Relaxed structures from a DFT study of F on O's site next to interstitial H in MgO (Fm-3m)

They can include metastable forms and reference structures, such as a clean host or a free molecule. Learned potentials proposed many of the starting structures, and made any amorphous part.

A periodic cell (FHMg80O79, charge +2), relaxed in HSE06:
161
Lattice="4.2019 8.4039 -8.4039 8.4039 8.4039 4.2019 8.4039 -8.4039 4.2019" pbc="T T T"
O 8.403 4.203 -6.29
Mg 4.204 6.296 -6.304
O 6.302 6.294 -6.305
Mg 8.401 6.3 -6.293
Mg 6.3 8.364 -6.327
O 8.401 8.405 -6.292
O 8.401 2.098 -4.202
Mg 10.504 2.101 -4.2
O 12.612 2.105 -4.196
Mg 4.2 4.2 -4.203
O 6.299 4.2 -4.196
Mg 8.4 4.201 -4.196
O 10.514 4.204 -4.188
O 4.192 6.292 -4.205
Mg 6.3 6.283 -4.202
O 8.404 6.298 -4.196
Mg 10.493 6.302 -4.203
O 12.634 6.3 -4.169
O 6.293 8.352 -4.203
Mg 8.408 8.383 -4.2
O 10.501 8.409 -4.193
Mg 12.608 8.403 -4.199
Mg 10.523 10.497 -4.202
O 8.349 10.558 -4.213
O 10.547 12.615 -4.213
Mg 14.715 4.078 -2.173
Mg 6.3 0.024 -2.074
O 8.395 -0.007 -2.106
Mg 10.5 -0.002 -2.103
O 12.602 -0.008 -2.102
O 2.099 2.102 -2.105
Mg 4.199 2.102 -2.104
O 6.298 2.099 -2.099
Mg 8.4 2.101 -2.099
O 10.507 2.103 -2.1
Mg 12.585 2.08 -2.111
O 14.7 2.074 -2.095
O 4.194 4.202 -2.099
Mg 6.302 4.199 -2.1
O 8.4 4.198 -2.098
Mg 10.484 4.192 -2.105
O 12.655 4.222 -2.08
O 16.782 4.231 -2.095
O 6.295 6.298 -2.093
Mg 8.395 6.299 -2.102
O 10.49 6.302 -2.096
Mg 12.503 6.303 -2.098
F 14.712 6.273 -2.07
Mg 6.297 8.385 -2.091
O 8.389 8.416 -2.11
Mg 10.488 8.416 -2.101
O 12.632 8.379 -2.097
O 16.783 8.381 -2.1
Mg 14.707 8.52 -2.103
Mg 8.388 10.517 -2.112
O 10.495 10.512 -2.114
Mg 12.599 10.52 -2.101
O 14.708 10.525 -2.101
Mg 16.816 10.519 -2.094
Mg 10.52 12.607 -2.094
O 12.604 12.606 -2.102
Mg 14.703 12.611 -2.093
Mg 16.994 4.256 -0.054
Mg 6.298 -2.074 0.041
O 8.396 -2.108 -0.001
Mg 10.499 -2.106 -0.006
O 2.104 -0.004 -0.006
Mg 4.201 0 0.005
O 6.3 0.006 0.011
Mg 8.402 0.001 0.003
O 10.498 -0.004 -0.004
Mg 12.576 -0.036 -0.004
Mg 14.65 1.902 -0.044
Mg 2.1 2.075 -0.023
O 4.194 2.106 0.008
Mg 6.303 2.102 0.003
O 8.401 2.098 0.002
Mg 10.492 2.09 -0.002
O 12.612 2.098 -0.009
Mg 4.211 4.2 -0.012
O 6.299 4.204 0.005
Mg 8.405 4.199 -0.005
O 10.504 4.202 -0.004
Mg 12.536 4.191 0.01
O 14.69 4.24 -0.038
Mg 6.317 6.303 -0.01
O 8.402 6.307 -0.003
Mg 10.485 6.309 0.005
O 12.654 6.285 -0.021
O 16.781 6.298 -0.03
Mg 18.953 6.329 0.005
Mg 8.402 8.41 -0.004
O 10.508 8.402 -0.01
Mg 12.6 8.415 0
O 14.709 8.393 -0.02
Mg 16.816 8.418 0.001
O 18.907 8.402 -0.004
Mg 10.499 10.504 -0.005
O 12.604 10.502 -0.006
Mg 14.705 10.523 0.011
Mg 14.714 6.378 0.123
H 15.241 3.68 0.524
O 16.751 4.213 2.046
Mg 6.302 -4.201 2.123
O 8.409 -4.199 2.111
Mg 10.505 -4.213 2.086
O 6.308 -2.095 2.12
Mg 8.396 -2.1 2.096
O 10.503 -2.102 2.082
Mg 12.612 -2.107 2.087
Mg 6.304 0.004 2.11
O 8.407 -0.004 2.109
Mg 10.503 0.007 2.09
O 12.604 -0.002 2.1
Mg 4.21 2.085 2.098
O 6.297 2.109 2.112
Mg 8.409 2.097 2.101
O 10.511 2.098 2.101
Mg 12.6 2.1 2.101
O 14.695 2.151 2.051
Mg 6.348 4.196 2.076
O 8.415 4.2 2.096
Mg 10.498 4.202 2.106
O 12.614 4.211 2.102
O 6.322 6.304 2.1
Mg 8.416 6.308 2.097
O 10.513 6.303 2.091
Mg 12.586 6.315 2.119
O 14.699 6.299 2.128
Mg 16.814 6.308 2.115
O 18.897 6.295 2.09
O 8.407 8.409 2.096
Mg 10.504 8.406 2.095
O 12.61 8.401 2.096
Mg 14.65 4.247 2.301
Mg 10.506 -2.099 4.089
Mg 8.401 -4.204 4.199
O 10.508 -4.183 4.216
O 12.58 -2.102 4.226
O 10.507 -0.027 4.229
Mg 12.604 0.003 4.2
O 14.7 0.005 4.199
O 8.412 2.095 4.206
Mg 10.505 2.112 4.194
O 12.607 2.101 4.204
Mg 14.703 2.092 4.222
O 16.795 2.111 4.191
Mg 8.422 4.204 4.201
O 10.507 4.202 4.2
Mg 12.579 4.205 4.238
Mg 16.812 4.202 4.222
O 18.895 4.198 4.19
O 8.414 6.307 4.198
Mg 10.505 6.301 4.201
O 12.607 6.303 4.21
Mg 8.409 8.404 4.198
O 14.7 4.205 4.256
Mg 12.715 -2.088 6.29
Mg 14.722 0.012 6.302
O 14.704 2.096 6.311
Mg 16.807 2.102 6.304

A periodic cell (FHMg80O79), relaxed in HSE06:
161
Lattice="4.2019 8.4039 -8.4039 8.4039 8.4039 4.2019 8.4039 -8.4039 4.2019" pbc="T T T"
Mg 4.222 6.442 -6.326
O 6.373 6.375 -6.302
Mg 6.33 8.428 -6.307
O 8.396 2.105 -4.204
Mg 10.501 2.103 -4.202
O 12.601 2.106 -4.201
O 6.276 4.199 -4.231
Mg 8.409 4.202 -4.193
O 10.499 4.202 -4.193
Mg 12.598 4.204 -4.195
O 4.197 6.279 -4.231
Mg 6.3 6.303 -4.218
O 8.406 6.298 -4.201
Mg 10.505 6.303 -4.201
O 12.606 6.305 -4.197
O 6.295 8.408 -4.203
Mg 8.402 8.403 -4.202
O 10.508 8.395 -4.208
Mg 12.604 8.403 -4.2
O 8.394 10.508 -4.21
Mg 10.5 10.5 -4.187
O 12.606 10.534 -4.177
O 10.535 12.605 -4.179
Mg 4.16 4.162 -4.112
F 13.044 13.045 -2.541
Mg 6.306 -0.002 -2.099
O 8.41 -0.003 -2.102
Mg 10.496 0.01 -2.103
O 12.606 0.033 -2.105
O 2.093 2.098 -2.088
Mg 4.199 2.074 -2.075
O 6.312 2.101 -2.091
Mg 8.401 2.1 -2.101
O 10.5 2.104 -2.101
Mg 12.605 2.11 -2.104
O 14.709 2.109 -2.103
O 4.194 4.198 -2.083
Mg 6.298 4.198 -2.1
O 8.395 4.201 -2.105
Mg 10.503 4.203 -2.1
O 12.606 4.203 -2.101
Mg 14.709 4.204 -2.101
O 6.288 6.292 -2.11
Mg 8.392 6.298 -2.105
O 10.5 6.296 -2.101
Mg 12.606 6.3 -2.099
O 14.71 6.302 -2.1
Mg 6.293 8.394 -2.105
O 8.373 8.377 -2.105
Mg 10.476 8.378 -2.099
O 12.603 8.386 -2.096
Mg 14.708 8.402 -2.097
O 16.803 8.407 -2.1
O 10.407 10.408 -2.12
Mg 12.566 10.415 -2.061
Mg 8.377 10.477 -2.101
O 14.683 10.533 -2.099
Mg 10.415 12.567 -2.062
Mg 14.845 12.628 -2.123
H 11.954 11.955 -1.45
Mg 6.307 -2.095 -0.001
O 8.395 -2.09 0
Mg 10.497 -2.114 0.006
O 2.107 0.013 -0.004
Mg 4.208 -0.001 0.003
O 6.311 0.006 0.003
Mg 8.405 0 0
O 10.507 -0.004 -0.005
Mg 12.604 0.009 0.005
Mg 2.1 2.103 0
O 4.206 2.103 0.007
Mg 6.307 2.102 0.001
O 8.408 2.1 -0.002
Mg 10.505 2.101 -0.004
O 12.604 2.103 -0.003
Mg 14.705 2.103 -0.003
Mg 4.199 4.202 0.002
O 6.301 4.202 -0.002
Mg 8.403 4.204 -0.009
O 10.507 4.202 -0.008
Mg 12.613 4.203 -0.006
O 14.712 4.203 -0.006
Mg 16.809 4.2 -0.003
Mg 6.297 6.302 -0.004
O 8.397 6.301 -0.008
Mg 10.504 6.303 -0.002
O 12.611 6.298 -0.001
Mg 14.713 6.3 0
O 16.819 6.298 0.002
Mg 18.922 6.304 -0.002
Mg 8.399 8.407 -0.005
O 10.497 8.391 0.003
Mg 12.605 8.378 0.027
O 14.719 8.392 -0.001
Mg 16.808 8.402 0
O 18.902 8.411 0.002
Mg 10.508 10.51 -0.006
Mg 14.693 10.498 0.007
O 10.406 -4.182 0.097
O 12.624 10.408 0.097
O 4.232 -4.2 2.1
Mg 6.303 -4.2 2.108
O 8.376 -4.198 2.128
Mg 10.475 -4.203 2.127
Mg 4.225 -2.073 2.099
O 6.308 -2.095 2.102
Mg 8.402 -2.098 2.106
O 10.503 -2.09 2.114
Mg 12.598 -2.102 2.103
O 4.223 0.021 2.102
Mg 6.309 0.008 2.104
O 8.407 0.008 2.107
Mg 10.503 0.001 2.103
O 12.601 -0.005 2.096
Mg 4.209 2.106 2.103
O 6.314 2.111 2.107
Mg 8.407 2.096 2.092
O 10.504 2.098 2.093
Mg 12.607 2.1 2.098
O 14.699 2.096 2.099
O 4.209 4.204 2.103
Mg 6.298 4.205 2.091
O 8.408 4.206 2.067
Mg 10.534 4.206 2.076
O 12.627 4.201 2.08
Mg 14.71 4.201 2.094
O 16.791 4.199 2.102
O 6.298 6.302 2.094
Mg 8.406 6.332 2.076
O 10.511 6.306 2.087
Mg 12.613 6.301 2.103
O 14.715 6.302 2.098
Mg 16.807 6.304 2.102
O 18.936 6.279 2.102
O 8.398 8.421 2.082
Mg 10.506 8.407 2.097
O 12.612 8.381 2.125
Mg 8.426 4.225 4.062
O 10.577 4.2 4.13
O 8.402 6.375 4.13
O 10.501 -4.2 4.21
Mg 10.503 -2.097 4.207
O 12.601 -2.1 4.203
O 10.501 0.01 4.209
Mg 12.602 0 4.201
O 14.697 -0.005 4.199
Mg 10.506 2.115 4.201
O 12.609 2.096 4.203
Mg 14.703 2.095 4.203
O 16.789 2.097 4.204
Mg 12.63 4.205 4.175
O 14.706 4.202 4.201
Mg 16.782 4.201 4.228
Mg 10.514 6.312 4.193
O 12.623 6.306 4.2
Mg 12.608 -2.1 6.304
Mg 14.704 0 6.3
Mg 12.613 2.093 6.304
O 14.7 2.099 6.306
Mg 16.804 2.104 6.298
Mg 16.81 0.024 8.375

A periodic cell (FHMg80O79, charge +2), relaxed in DD-r2SCAN (33.3% exact exchange):
161
Lattice="4.1658 8.3316 -8.3316 8.3316 8.3316 4.1658 8.3316 -8.3316 4.1658" pbc="T T T"
Mg 4.169 6.243 -6.25
O 6.249 6.242 -6.252
Mg 6.246 8.294 -6.273
O 8.331 4.168 -6.237
Mg 8.329 6.247 -6.239
O 8.329 8.334 -6.239
O 8.33 2.081 -4.166
Mg 10.414 2.084 -4.165
O 12.504 2.088 -4.161
Mg 4.164 4.165 -4.167
O 6.245 4.165 -4.161
Mg 8.328 4.166 -4.161
O 10.424 4.169 -4.153
O 4.156 6.24 -4.17
Mg 6.246 6.231 -4.166
O 8.332 6.246 -4.16
Mg 10.404 6.249 -4.167
O 6.24 8.283 -4.168
Mg 8.336 8.312 -4.165
O 10.412 8.338 -4.157
Mg 10.432 10.408 -4.167
O 8.279 10.468 -4.177
O 10.456 12.508 -4.177
O 12.526 6.247 -4.134
Mg 14.589 4.048 -2.154
Mg 6.246 0.024 -2.058
O 8.323 -0.006 -2.089
Mg 10.41 -0.001 -2.085
O 12.494 -0.006 -2.084
O 2.082 2.085 -2.087
Mg 4.164 2.085 -2.086
O 6.244 2.082 -2.082
Mg 8.328 2.084 -2.082
O 10.417 2.086 -2.083
Mg 12.478 2.064 -2.093
O 14.575 2.059 -2.078
O 4.159 4.167 -2.082
Mg 6.248 4.164 -2.082
O 8.328 4.164 -2.081
Mg 10.394 4.158 -2.087
O 12.547 4.187 -2.062
O 16.637 4.196 -2.077
O 6.241 6.245 -2.076
Mg 8.323 6.246 -2.084
O 10.401 6.249 -2.079
Mg 12.398 6.25 -2.08
F 14.586 6.22 -2.052
Mg 6.243 8.315 -2.074
O 8.318 8.344 -2.092
Mg 10.399 8.344 -2.083
O 12.523 8.307 -2.08
O 16.638 8.31 -2.083
Mg 14.581 8.445 -2.085
Mg 8.319 10.426 -2.093
O 10.405 10.422 -2.096
Mg 12.492 10.43 -2.084
O 14.582 10.434 -2.084
Mg 16.671 10.429 -2.077
Mg 10.429 12.499 -2.077
O 12.496 12.499 -2.084
Mg 14.577 12.504 -2.076
Mg 16.845 4.219 -0.053
Mg 6.244 -2.056 0.039
O 8.324 -2.088 -0.002
Mg 10.409 -2.087 -0.007
O 2.086 -0.003 -0.006
Mg 4.165 0.001 0.004
O 6.247 0.006 0.01
Mg 8.33 0.002 0.003
O 10.409 -0.003 -0.005
Mg 12.47 -0.033 -0.005
Mg 14.525 1.891 -0.044
Mg 2.083 2.06 -0.023
O 4.159 2.089 0.007
Mg 6.249 2.085 0.002
O 8.329 2.081 0.001
Mg 10.402 2.074 -0.003
O 12.504 2.082 -0.009
Mg 4.175 4.165 -0.013
O 6.245 4.169 0.004
Mg 8.333 4.165 -0.006
O 10.414 4.167 -0.004
Mg 12.429 4.155 0.01
O 14.567 4.201 -0.035
O 12.546 6.231 -0.022
O 16.637 6.244 -0.031
Mg 6.262 6.25 -0.011
O 8.331 6.253 -0.004
Mg 10.395 6.255 0.004
Mg 18.789 6.275 0.004
Mg 8.33 8.338 -0.005
O 10.419 8.33 -0.01
Mg 12.492 8.344 0
O 14.582 8.321 -0.021
Mg 16.672 8.347 0.001
O 18.745 8.331 -0.004
Mg 10.41 10.415 -0.005
O 12.496 10.413 -0.007
Mg 14.579 10.433 0.01
Mg 14.587 6.323 0.117
H 15.113 3.647 0.522
O 14.57 2.133 2.034
O 16.608 4.178 2.028
Mg 6.248 -4.164 2.104
O 8.337 -4.162 2.092
Mg 10.415 -4.175 2.067
O 6.254 -2.076 2.1
Mg 8.325 -2.081 2.077
O 10.413 -2.083 2.064
Mg 12.503 -2.088 2.069
Mg 6.25 0.005 2.091
O 8.335 -0.003 2.091
Mg 10.412 0.007 2.071
O 12.496 -0.001 2.082
Mg 4.174 2.069 2.079
O 6.243 2.092 2.092
Mg 8.337 2.081 2.082
O 10.42 2.081 2.082
Mg 12.491 2.082 2.083
Mg 6.293 4.161 2.058
O 8.343 4.166 2.077
Mg 10.408 4.167 2.087
O 12.506 4.175 2.082
O 10.423 6.25 2.072
O 14.574 6.246 2.107
O 18.735 6.243 2.071
O 6.268 6.251 2.082
Mg 8.344 6.254 2.078
Mg 12.479 6.261 2.1
Mg 16.669 6.255 2.096
O 8.335 8.338 2.077
Mg 10.414 8.334 2.077
O 12.502 8.33 2.077
Mg 14.525 4.212 2.276
Mg 10.416 -2.08 4.055
Mg 8.329 -4.167 4.161
O 10.418 -4.145 4.179
O 12.471 -2.083 4.189
Mg 8.334 0.001 4.167
O 10.417 -0.026 4.192
Mg 12.496 0.004 4.163
O 14.573 0.005 4.162
O 8.34 2.077 4.169
Mg 10.415 2.094 4.158
O 12.499 2.084 4.167
Mg 14.577 2.075 4.184
O 16.652 2.093 4.154
Mg 8.35 4.169 4.165
O 10.417 4.167 4.163
Mg 12.472 4.17 4.2
O 14.574 4.17 4.217
Mg 16.668 4.167 4.184
O 18.733 4.163 4.153
Mg 10.415 6.248 4.164
O 12.5 6.25 4.173
O 8.342 6.254 4.161
Mg 8.337 8.333 4.161
Mg 12.603 -2.069 6.235
Mg 14.596 0.012 6.248
Mg 16.663 2.085 6.249
O 14.578 2.08 6.255

A periodic cell (FHMg80O79), relaxed in DD-r2SCAN (33.3% exact exchange):
161
Lattice="4.1658 8.3316 -8.3316 8.3316 8.3316 4.1658 8.3316 -8.3316 4.1658" pbc="T T T"
Mg 4.187 6.385 -6.272
Mg 6.275 8.355 -6.252
O 6.318 6.319 -6.247
O 8.338 12.499 -6.244
O 8.323 2.085 -4.166
Mg 10.41 2.085 -4.165
O 12.492 2.088 -4.164
O 6.221 4.162 -4.193
Mg 8.336 4.165 -4.156
O 10.408 4.165 -4.156
Mg 12.489 4.167 -4.158
O 4.16 6.224 -4.194
Mg 6.245 6.248 -4.18
O 8.333 6.243 -4.163
Mg 10.414 6.247 -4.163
O 12.497 6.25 -4.159
O 6.24 8.335 -4.165
Mg 8.329 8.33 -4.164
O 10.416 8.322 -4.17
Mg 12.495 8.33 -4.162
O 8.322 10.416 -4.172
Mg 4.122 4.124 -4.077
Mg 10.409 10.408 -4.15
O 12.497 10.443 -4.139
O 10.444 12.496 -4.141
F 12.935 12.936 -2.522
Mg 6.251 -0.003 -2.079
O 8.337 -0.004 -2.082
Mg 10.406 0.009 -2.083
O 12.497 0.033 -2.086
O 2.074 2.079 -2.068
Mg 4.163 2.055 -2.056
O 6.257 2.082 -2.072
Mg 8.328 2.081 -2.082
O 10.409 2.085 -2.082
Mg 12.496 2.091 -2.084
O 14.582 2.09 -2.083
O 4.157 4.16 -2.063
Mg 6.243 4.161 -2.081
O 8.322 4.164 -2.086
Mg 10.412 4.166 -2.081
O 12.497 4.166 -2.081
Mg 14.582 4.167 -2.081
O 6.233 6.237 -2.091
Mg 8.319 6.243 -2.085
O 10.409 6.241 -2.081
Mg 12.497 6.245 -2.079
O 14.583 6.248 -2.08
Mg 16.664 6.249 -2.081
Mg 6.239 8.321 -2.085
O 8.301 8.304 -2.085
Mg 10.386 8.305 -2.079
O 12.494 8.313 -2.076
Mg 14.58 8.329 -2.077
O 16.657 8.334 -2.081
O 10.318 10.318 -2.099
Mg 8.304 10.387 -2.081
O 14.555 10.442 -2.079
Mg 14.715 12.52 -2.104
Mg 12.456 10.326 -2.04
Mg 10.327 12.456 -2.041
H 11.854 11.855 -1.44
Mg 6.252 -2.078 0
O 8.323 -2.073 0.002
Mg 10.406 -2.096 0.008
O 2.088 0.013 -0.002
Mg 4.171 -0.002 0.005
O 6.256 0.005 0.005
Mg 8.332 -0.001 0.002
O 10.416 -0.005 -0.003
Mg 12.495 0.008 0.006
Mg 2.081 2.084 0.002
O 4.169 2.084 0.009
Mg 6.252 2.083 0.003
O 8.334 2.081 -0.001
Mg 10.414 2.082 -0.002
O 12.495 2.084 -0.001
Mg 14.578 2.084 -0.002
Mg 4.163 4.165 0.004
O 6.246 4.165 -0.001
Mg 8.33 4.166 -0.008
O 10.416 4.165 -0.007
Mg 12.504 4.166 -0.005
O 14.585 4.166 -0.004
Mg 16.664 4.163 0
Mg 6.242 6.247 -0.003
O 8.324 6.246 -0.007
Mg 10.413 6.248 -0.001
O 12.501 6.242 0.001
Mg 14.586 6.245 0.002
O 16.673 6.243 0.004
Mg 18.76 6.249 0
Mg 8.326 8.334 -0.004
O 10.406 8.317 0.005
Mg 12.496 8.305 0.028
O 14.591 8.32 0.001
Mg 16.663 8.329 0.002
O 18.739 8.337 0.003
Mg 10.416 10.418 -0.003
Mg 14.566 10.406 0.008
O 10.317 -4.148 0.097
O 12.514 10.318 0.097
O 4.195 -4.164 2.083
Mg 6.249 -4.165 2.091
O 8.304 -4.163 2.11
Mg 10.385 -4.168 2.111
Mg 4.189 -2.056 2.082
O 6.253 -2.078 2.086
Mg 8.329 -2.08 2.089
O 10.412 -2.073 2.097
Mg 12.489 -2.085 2.086
O 4.186 0.02 2.086
Mg 6.255 0.007 2.087
O 8.334 0.007 2.09
Mg 10.413 0.001 2.086
O 12.492 -0.006 2.079
Mg 4.173 2.088 2.086
O 6.259 2.092 2.09
Mg 8.334 2.078 2.076
O 10.413 2.079 2.077
Mg 12.497 2.081 2.082
O 14.572 2.077 2.082
Mg 6.244 4.168 2.075
O 8.336 4.169 2.05
Mg 10.442 4.169 2.059
O 12.517 4.163 2.064
Mg 14.583 4.164 2.078
O 16.646 4.161 2.086
O 6.243 6.247 2.078
Mg 12.503 6.246 2.086
O 14.587 6.247 2.082
Mg 16.663 6.248 2.085
O 18.773 6.224 2.085
Mg 8.334 6.276 2.059
O 10.42 6.251 2.07
O 8.325 8.347 2.066
Mg 10.415 8.334 2.081
O 12.503 8.308 2.108
Mg 8.355 4.189 4.03
O 10.485 4.164 4.096
Mg 12.52 4.168 4.141
O 8.329 6.319 4.096
O 10.411 -4.164 4.175
Mg 10.412 -2.08 4.172
O 12.492 -2.083 4.168
O 10.41 0.009 4.174
Mg 12.493 -0.001 4.167
O 14.57 -0.006 4.165
Mg 10.415 2.096 4.167
O 12.5 2.077 4.168
Mg 14.576 2.076 4.168
O 16.644 2.078 4.17
O 14.579 4.165 4.166
Mg 16.637 4.164 4.192
Mg 10.423 6.257 4.158
O 12.514 6.251 4.165
Mg 14.577 0 6.247
Mg 16.659 2.085 6.246
Mg 12.503 2.074 6.251
O 14.574 2.08 6.253
Mg 16.665 0.024 8.304

A periodic cell (FHMg80O79, charge +2), relaxed in r2SCAN:
161
Lattice="4.2038 8.4076 -8.4076 8.4076 8.4076 4.2038 8.4076 -8.4076 4.2038" pbc="T T T"
O 8.407 4.206 -6.294
Mg 4.207 6.3 -6.307
O 6.306 6.299 -6.309
Mg 8.405 6.304 -6.296
Mg 6.303 8.369 -6.33
O 8.405 8.41 -6.295
O 8.406 2.1 -4.204
Mg 10.509 2.103 -4.202
O 12.618 2.107 -4.199
Mg 4.202 4.203 -4.205
O 6.302 4.203 -4.199
Mg 8.404 4.204 -4.198
O 10.519 4.207 -4.191
O 4.194 6.297 -4.208
Mg 6.303 6.287 -4.204
O 8.408 6.302 -4.198
Mg 10.499 6.306 -4.206
O 12.641 6.304 -4.172
O 6.297 8.358 -4.206
Mg 8.412 8.388 -4.203
O 10.507 8.414 -4.195
Mg 10.528 10.503 -4.205
O 8.355 10.563 -4.215
O 10.552 12.622 -4.215
Mg 14.722 4.084 -2.174
Mg 6.303 0.025 -2.077
O 8.399 -0.006 -2.108
Mg 10.505 -0.001 -2.104
O 12.608 -0.006 -2.103
O 2.101 2.104 -2.106
Mg 4.202 2.104 -2.105
O 6.301 2.101 -2.101
Mg 8.404 2.103 -2.101
O 10.512 2.105 -2.102
Mg 12.592 2.083 -2.112
O 14.708 2.077 -2.096
O 4.197 4.205 -2.101
Mg 6.305 4.202 -2.101
O 8.404 4.202 -2.1
Mg 10.489 4.195 -2.106
O 12.661 4.225 -2.081
O 16.789 4.234 -2.096
O 6.298 6.302 -2.094
Mg 8.399 6.303 -2.103
O 10.496 6.306 -2.098
Mg 12.511 6.307 -2.099
F 14.719 6.276 -2.07
Mg 6.3 8.39 -2.093
O 8.394 8.421 -2.111
Mg 10.494 8.42 -2.102
O 12.638 8.383 -2.099
O 16.79 8.385 -2.102
Mg 14.714 8.523 -2.104
Mg 8.393 10.522 -2.113
O 10.5 10.517 -2.115
Mg 12.606 10.525 -2.103
O 14.715 10.53 -2.102
Mg 16.823 10.525 -2.095
Mg 10.525 12.614 -2.095
O 12.61 12.613 -2.103
Mg 14.71 12.618 -2.095
Mg 17 4.258 -0.054
Mg 6.301 -2.075 0.04
O 8.4 -2.107 -0.001
Mg 10.504 -2.106 -0.007
O 2.105 -0.003 -0.006
Mg 4.203 0.001 0.004
O 6.304 0.006 0.01
Mg 8.406 0.002 0.003
O 10.504 -0.003 -0.005
Mg 12.583 -0.034 -0.005
Mg 14.658 1.907 -0.044
Mg 2.102 2.078 -0.023
O 4.197 2.108 0.007
Mg 6.306 2.104 0.002
O 8.406 2.1 0.001
Mg 10.497 2.093 -0.003
O 12.618 2.101 -0.009
Mg 4.213 4.203 -0.013
O 6.302 4.207 0.004
Mg 8.409 4.202 -0.006
O 10.509 4.205 -0.004
Mg 12.542 4.194 0.01
O 14.694 4.245 -0.041
Mg 6.319 6.307 -0.011
O 8.407 6.31 -0.004
Mg 10.49 6.312 0.004
O 12.66 6.289 -0.022
O 16.788 6.302 -0.031
Mg 18.961 6.332 0.004
Mg 8.406 8.414 -0.005
O 10.513 8.406 -0.01
Mg 12.606 8.42 0
O 14.715 8.397 -0.021
Mg 16.824 8.423 0
O 18.916 8.407 -0.004
Mg 10.504 10.51 -0.006
O 12.61 10.508 -0.007
Mg 14.712 10.528 0.01
Mg 14.72 6.381 0.119
H 15.25 3.684 0.523
O 16.76 4.216 2.047
Mg 6.305 -4.202 2.123
O 8.413 -4.2 2.111
Mg 10.51 -4.213 2.086
O 6.311 -2.095 2.12
Mg 8.401 -2.1 2.096
O 10.508 -2.102 2.082
Mg 12.617 -2.107 2.088
Mg 6.307 0.005 2.11
O 8.411 -0.003 2.11
Mg 10.507 0.007 2.09
O 12.61 -0.001 2.101
Mg 4.213 2.087 2.098
O 6.3 2.111 2.111
Mg 8.413 2.099 2.101
O 10.515 2.1 2.101
Mg 12.605 2.101 2.102
O 14.702 2.153 2.052
Mg 6.351 4.199 2.077
O 8.419 4.204 2.096
Mg 10.503 4.205 2.106
O 12.62 4.213 2.102
O 6.325 6.308 2.101
Mg 8.42 6.311 2.097
O 10.518 6.307 2.091
Mg 12.593 6.318 2.119
O 14.707 6.303 2.127
Mg 16.821 6.312 2.115
O 18.906 6.299 2.09
O 8.411 8.414 2.096
Mg 10.509 8.41 2.096
O 12.616 8.406 2.096
Mg 14.657 4.25 2.298
Mg 10.511 -2.099 4.092
Mg 8.405 -4.205 4.2
O 10.513 -4.183 4.218
O 12.585 -2.102 4.228
Mg 8.41 0.001 4.206
O 10.512 -0.026 4.23
Mg 12.61 0.004 4.201
O 14.707 0.006 4.2
O 8.416 2.097 4.207
Mg 10.51 2.113 4.196
O 12.613 2.103 4.205
Mg 14.71 2.094 4.223
O 16.803 2.113 4.192
Mg 8.426 4.207 4.202
O 10.512 4.205 4.201
Mg 12.586 4.208 4.239
Mg 16.82 4.205 4.223
O 18.904 4.201 4.191
O 8.418 6.311 4.199
Mg 10.51 6.305 4.202
O 12.614 6.307 4.211
Mg 8.413 8.409 4.199
O 14.707 4.208 4.256
Mg 12.719 -2.088 6.292
Mg 14.729 0.013 6.305
O 14.711 2.099 6.313
Mg 16.815 2.104 6.306
